Relaxed surfaces of CoGa3Cu6 (P4/mmm)

Miller indices refer to the conventional cell with roughly a = 2.9 Å, c = 14.6 Å. A slab's termination, or an adsorbate's site, needn't be the most stable one. Unless it was free, the lattice is the bulk crystal's, which may come from another functional.

A (105) slab (6 Co, 36 Cu and 18 Ga atoms, net moment 5.4 μB), relaxed in r2SCAN:
60
Lattice="2.954 0 0 0 20.2729 0 0 0 24.337" pbc="T T F"
Ga 0 4.659 6.776
Cu 1.477 2.603 7.019
Cu 1.477 6.665 7.048
Ga 0 16.749 7.017
Ga 0 12.827 7.141
Cu 1.477 18.77 7.132
Cu 0 0.534 7.198
Cu 0 8.699 7.155
Cu 1.477 10.758 7.19
Co 1.477 14.782 7.298
Ga 0 2.674 9.038
Cu 1.477 4.709 9.027
Cu 0 6.714 8.989
Cu 1.477 8.742 9.115
Cu 0 18.84 9.082
Cu 1.477 0.589 9.158
Ga 0 10.836 9.194
Cu 1.477 16.822 9.203
Co 1.477 12.812 9.332
Ga 0 14.779 9.252
Cu 0 4.583 11.018
Cu 1.477 6.585 10.977
Cu 1.477 2.575 11.108
Cu 1.477 18.737 11.058
Ga 0 0.514 11.203
Ga 0 8.602 11.161
Co 1.477 10.6 11.173
Cu 0 16.72 11.214
Ga 0 12.624 11.296
Cu 1.477 14.692 11.322
Cu 1.477 4.333 13.015
Ga 0 6.401 13.041
Cu 0 2.305 13.123
Ga 0 18.511 13.134
Co 1.477 8.425 13.164
Ga 0 10.423 13.176
Cu 1.477 16.45 13.229
Cu 1.477 0.288 13.279
Cu 0 14.442 13.318
Cu 1.477 12.44 13.36
Co 1.477 6.213 15.005
Cu 1.477 2.203 15.134
Ga 0 4.246 15.085
Ga 0 8.189 15.143
Cu 1.477 10.283 15.222
Cu 1.477 18.436 15.179
Cu 0 0.185 15.255
Cu 0 12.311 15.348
Cu 1.477 14.316 15.31
Ga 0 16.351 15.299
Co 1.477 4.243 17.039
Cu 1.477 8.267 17.147
Cu 0 18.491 17.139
Cu 1.477 0.255 17.205
Ga 0 6.198 17.196
Cu 0 10.326 17.182
Ga 0 2.276 17.32
Cu 1.477 12.36 17.289
Cu 1.477 16.422 17.318
Ga 0 14.366 17.561

A (001) slab (2 Co, 12 Cu and 6 Ga atoms, net moment 1.6 μB), relaxed in r2SCAN:
20
Lattice="2.954 0 0 0 5.9079 0 0 0 28.0269" pbc="T T F"
Ga 0 0 7.244
Cu 1.477 1.612 8.469
Cu 1.477 4.296 8.469
Cu 0 0 9.802
Cu 0 2.954 9.873
Cu 1.477 1.447 11.2
Cu 1.477 4.461 11.2
Ga 0 0 12.646
Ga 0 2.954 12.635
Co 1.477 1.477 14.013
Co 1.477 4.431 14.013
Ga 0 0 15.392
Ga 0 2.954 15.381
Cu 1.477 1.507 16.827
Cu 1.477 4.401 16.827
Cu 0 0 18.154
Cu 0 2.954 18.225
Cu 1.477 1.342 19.558
Cu 1.477 4.566 19.558
Ga 0 2.954 20.783
